Relaxed point defects in Zr2AlN (P63/mmc)

Each is one defect in a periodic cell, named by the atoms that it adds and removes. Nearby atoms may have rearranged, and its site needn't be the most stable one. Unless it was free, the lattice is the bulk crystal's, which may come from another functional.

One Al vacancy (Al17N18Zr36, net moment 1.7 μB), relaxed in r2SCAN:
71
Lattice="-9.7328 0 0 4.8664 -8.4289 0 0 0 14.3984" pbc="T T T"
N -1.639 -8.419 0.014
N 1.639 -8.419 0.014
N -3.242 -5.618 0.02
N 3.242 -5.618 0.02
N -4.866 -2.829 0.014
N 0 -0.003 0.02
Zr -3.238 -7.496 1.297
Zr 0 -7.49 1.271
Zr 3.238 -7.496 1.297
Zr -4.866 -4.675 1.297
Zr -1.62 -4.681 1.283
Zr 1.62 -4.681 1.283
Zr -6.491 -1.874 1.271
Zr -3.242 -1.874 1.271
Zr 0 -1.876 1.283
Al -1.571 -6.546 3.6
Al 1.571 -6.546 3.6
Al -6.522 -3.707 3.6
Al -3.21 -3.707 3.6
Al 0 -3.746 3.6
Al -8.094 -0.985 3.6
Al -1.639 -0.985 3.6
Al -4.866 -0.937 3.6
Zr -3.238 -7.496 5.902
Zr 0 -7.49 5.928
Zr 3.238 -7.496 5.902
Zr -4.866 -4.675 5.902
Zr -1.62 -4.681 5.916
Zr 1.62 -4.681 5.916
Zr -6.491 -1.874 5.928
Zr -3.242 -1.874 5.928
Zr 0 -1.876 5.916
N -1.639 -8.419 7.186
N 1.639 -8.419 7.186
N -3.242 -5.618 7.179
N 0 -5.618 7.205
N 3.242 -5.618 7.179
N -4.866 -2.829 7.186
N -1.621 -2.81 7.205
N 1.621 -2.81 7.205
N 0 -0.003 7.179
Zr -4.866 -6.556 8.449
Zr -1.628 -6.555 8.472
Zr 1.628 -6.555 8.472
Zr -6.487 -3.752 8.472
Zr -3.246 -3.752 8.472
Zr 0 -3.746 8.482
Zr -8.115 -0.932 8.472
Zr -4.866 -0.937 8.472
Zr -1.618 -0.932 8.472
Al -3.262 -7.482 10.799
Al 0 -7.486 10.799
Al 3.262 -7.482 10.799
Al -4.866 -4.703 10.799
Al -1.624 -4.684 10.799
Al 1.624 -4.684 10.799
Al -6.494 -1.876 10.799
Al -3.239 -1.876 10.799
Al 0 -1.871 10.799
Zr -4.866 -6.556 13.149
Zr -1.628 -6.555 13.125
Zr 1.628 -6.555 13.125
Zr -6.487 -3.752 13.125
Zr -3.246 -3.752 13.125
Zr 0 -3.746 13.115
Zr -8.115 -0.932 13.125
Zr -4.866 -0.937 13.126
Zr -1.618 -0.932 13.125
N 0 -5.618 14.393
N -1.621 -2.81 14.393
N 1.621 -2.81 14.393
